Relaxed structures: Au(111) on B2O3(01−11) (trigonal boria structure)

The metal film is strained to fit the substrate, and the learned potential PET-MAD placed it. DFT then relaxed the substrate's upper half and the film's two nearest planes, with the rest of the film rigid.

The strained film alone (64 Au atoms), relaxed in r2SCAN+rVV10:
64
Lattice="-6.4857 9.0341 0 -6.4858 -9.0341 0 0 0 30.4518" pbc="T T F"
Au -6.444 -6.314 17.568
Au -8.06 -4.054 17.568
Au -5.222 -3.487 17.568
Au -2.384 -2.925 17.569
Au -9.683 -1.795 17.569
Au -6.849 -1.233 17.569
Au -4.012 -0.671 17.569
Au -1.175 -0.104 17.569
Au -11.308 0.462 17.569
Au -8.469 1.028 17.568
Au -5.633 1.588 17.568
Au -2.798 2.154 17.569
Au -10.093 3.284 17.569
Au -7.254 3.846 17.57
Au -4.415 4.416 17.568
Au -6.033 6.676 17.569
Au -6.424 -7.983 19.939
Au -8.046 -5.725 19.938
Au -5.208 -5.16 19.938
Au -9.663 -3.465 19.939
Au -6.826 -2.9 19.939
Au -3.988 -2.336 19.94
Au -11.286 -1.208 19.94
Au -8.449 -0.642 19.94
Au -5.612 -0.079 19.939
Au -2.776 0.487 19.939
Au -10.073 1.616 19.94
Au -7.235 2.18 19.94
Au -4.398 2.746 19.939
Au -8.855 4.438 19.937
Au -6.017 5.005 19.937
Au -7.637 7.263 19.94
Au -5.165 -6.829 22.276
Au -6.787 -4.57 22.276
Au -3.949 -4.006 22.276
Au -8.408 -2.312 22.276
Au -5.571 -1.747 22.276
Au -2.733 -1.183 22.276
Au -10.03 -0.053 22.276
Au -7.192 0.511 22.276
Au -4.355 1.076 22.276
Au -1.517 1.641 22.276
Au -8.814 2.77 22.276
Au -5.976 3.334 22.276
Au -3.139 3.899 22.276
Au -7.598 5.593 22.276
Au -4.76 6.158 22.276
Au -6.381 8.416 22.276
Au -6.652 -6.264 24.643
Au -8.273 -4.006 24.643
Au -5.436 -3.441 24.643
Au -2.598 -2.876 24.643
Au -9.895 -1.747 24.643
Au -7.057 -1.182 24.643
Au -4.219 -0.618 24.643
Au -1.382 -0.053 24.643
Au -11.516 0.511 24.643
Au -8.678 1.076 24.643
Au -5.841 1.641 24.643
Au -3.003 2.205 24.643
Au -10.3 3.334 24.643
Au -7.462 3.899 24.643
Au -4.625 4.464 24.643
Au -6.246 6.722 24.643

The substrate's slab alone (54 B and 81 O atoms), relaxed in r2SCAN+rVV10:
135
Lattice="-6.4857 9.0341 0 -6.4858 -9.0341 0 0 0 30.4518" pbc="T T F"
O -11.2 1.654 5.5
O -6.876 1.654 5.5
O -2.552 1.654 5.5
O -11.267 -0.705 5.776
O -6.943 -0.705 5.776
O -2.619 -0.705 5.776
B -10.619 0.506 5.929
B -6.295 0.506 5.929
B -1.971 0.507 5.929
O -6.168 -5.651 6.043
O -8.33 3.383 6.043
O -4.006 3.383 6.043
B -6.655 -4.462 6.436
O -8.02 -4.31 6.381
O -3.696 -4.31 6.381
B -8.817 4.572 6.436
B -4.493 4.572 6.436
O -5.858 4.724 6.381
B -5.274 -6.573 6.46
B -7.436 2.461 6.46
B -3.112 2.461 6.46
O -10.18 -3.382 6.752
O -5.857 -3.382 6.752
B -8.807 -3.27 6.763
B -4.484 -3.27 6.763
O -9.509 0.568 6.755
O -5.186 0.568 6.755
O -0.862 0.568 6.755
O -8.018 5.652 6.752
B -6.646 5.764 6.763
B -11.532 -1.299 6.985
B -7.208 -1.299 6.985
B -2.884 -1.299 6.985
O -8.306 -2.08 7.183
O -3.982 -2.08 7.183
O -6.144 6.954 7.183
O -4.968 -6.821 7.79
O -7.13 2.213 7.79
O -2.806 2.213 7.79
B -9.818 0.044 7.981
B -5.494 0.044 7.981
B -1.17 0.044 7.981
O -10.861 -0.85 8.108
O -6.537 -0.85 8.108
O -2.213 -0.85 8.108
O -6.629 -5.603 8.932
O -8.79 3.432 8.932
O -4.467 3.432 8.932
B -5.557 -6.456 8.971
B -7.719 2.578 8.971
B -3.395 2.578 8.971
O -9.113 0.453 9.068
O -4.79 0.453 9.068
O -0.466 0.453 9.068
O -8.321 -4.143 9.532
O -3.997 -4.143 9.532
O -6.159 4.891 9.532
B -7.285 -4.939 9.93
O -10.174 -2.801 9.938
O -5.85 -2.801 9.938
B -9.447 4.095 9.93
B -5.123 4.095 9.93
O -8.012 6.233 9.938
B -8.811 -2.956 9.995
B -4.488 -2.956 9.995
B -6.65 6.078 9.995
O -4.977 -6.872 10.153
O -7.139 2.162 10.153
O -2.815 2.162 10.153
O -8.013 -1.882 10.309
O -3.689 -1.882 10.309
B -10.972 -1.734 10.263
B -6.648 -1.734 10.263
B -2.324 -1.734 10.263
O -5.851 7.152 10.309
B -9.415 0.202 10.393
B -5.091 0.202 10.393
B -0.767 0.202 10.393
O -10.468 -0.573 10.788
O -6.144 -0.573 10.788
O -1.82 -0.573 10.788
O -6.949 -5.159 11.239
O -9.111 3.875 11.239
O -4.787 3.875 11.239
B -5.539 -7.294 11.34
B -7.701 1.74 11.34
B -3.377 1.74 11.34
O -6.594 -8.169 11.387
O -8.756 0.865 11.387
O -4.432 0.865 11.387
O -8.679 -3.826 12.191
O -4.355 -3.826 12.191
O -6.517 5.208 12.191
B -7.646 -4.733 12.323
B -9.808 4.301 12.323
B -5.484 4.301 12.323
O -11.442 2.121 12.519
O -7.118 2.121 12.519
O -2.794 2.121 12.519
O -10.459 -2.607 13.112
O -6.136 -2.607 13.112
O -8.297 6.427 13.112
B -9.357 -3.383 13.313
B -5.034 -3.382 13.313
B -7.196 5.652 13.313
O -7.344 -5.257 13.55
B -10.961 -1.42 13.538
B -6.638 -1.42 13.538
B -2.314 -1.42 13.538
O -8.011 -1.307 13.546
O -3.687 -1.307 13.546
O -9.506 3.777 13.55
O -5.182 3.777 13.55
O -5.849 7.727 13.546
B -5.267 -7.154 13.849
B -7.429 1.88 13.849
B -3.105 1.88 13.849
O -10.174 -0.384 13.934
O -5.85 -0.384 13.934
O -1.526 -0.384 13.934
B -8.81 -0.228 13.871
B -4.486 -0.228 13.871
B -6.648 8.806 13.871
O -6.161 -8.074 14.269
O -8.323 0.96 14.269
O -3.999 0.96 14.269
B -8.454 -5.192 14.373
B -4.13 -5.192 14.373
B -6.292 3.842 14.373
O -9.101 -3.98 14.521
O -4.777 -3.98 14.521
O -6.939 5.054 14.521
O -4.713 -6.339 14.806
O -6.875 2.695 14.806
O -2.551 2.695 14.806

The strained film alone (64 Au atoms), relaxed in r2SCAN+rVV10:
64
Lattice="-6.4857 9.0341 0 -6.4858 -9.0341 0 0 0 30.4518" pbc="T T F"
Au -6.42 -6.312 17.049
Au -8.041 -4.054 17.049
Au -5.204 -3.489 17.049
Au -2.366 -2.925 17.049
Au -9.663 -1.796 17.049
Au -6.825 -1.231 17.049
Au -3.988 -0.666 17.049
Au -1.15 -0.102 17.049
Au -11.284 0.463 17.049
Au -8.447 1.028 17.049
Au -5.609 1.592 17.049
Au -2.772 2.157 17.049
Au -10.068 3.286 17.049
Au -7.231 3.851 17.049
Au -4.393 4.415 17.049
Au -6.014 6.674 17.049
Au -6.368 -7.997 19.425
Au -7.989 -5.738 19.425
Au -5.152 -5.174 19.425
Au -9.611 -3.48 19.425
Au -6.773 -2.915 19.425
Au -3.936 -2.351 19.425
Au -11.232 -1.221 19.425
Au -8.394 -0.657 19.425
Au -5.557 -0.092 19.425
Au -2.719 0.472 19.425
Au -10.016 1.602 19.425
Au -7.178 2.166 19.425
Au -4.341 2.731 19.425
Au -8.8 4.425 19.425
Au -5.962 4.989 19.425
Au -7.584 7.248 19.425
Au -5.07 -6.846 21.759
Au -6.692 -4.588 21.759
Au -3.854 -4.023 21.759
Au -8.313 -2.329 21.759
Au -5.476 -1.765 21.759
Au -2.638 -1.2 21.759
Au -9.935 -0.071 21.759
Au -7.097 0.494 21.759
Au -4.259 1.059 21.759
Au -1.422 1.623 21.759
Au -8.719 2.753 21.759
Au -5.881 3.317 21.759
Au -3.043 3.882 21.759
Au -7.502 5.576 21.759
Au -4.665 6.14 21.759
Au -6.286 8.399 21.759
Au -6.557 -6.282 24.126
Au -8.178 -4.023 24.126
Au -5.34 -3.458 24.126
Au -2.503 -2.894 24.126
Au -9.799 -1.765 24.126
Au -6.962 -1.2 24.126
Au -4.124 -0.635 24.126
Au -1.287 -0.071 24.126
Au -11.421 0.494 24.126
Au -8.583 1.059 24.126
Au -5.746 1.623 24.126
Au -2.908 2.188 24.126
Au -10.205 3.317 24.126
Au -7.367 3.882 24.126
Au -4.53 4.446 24.126
Au -6.151 6.705 24.126
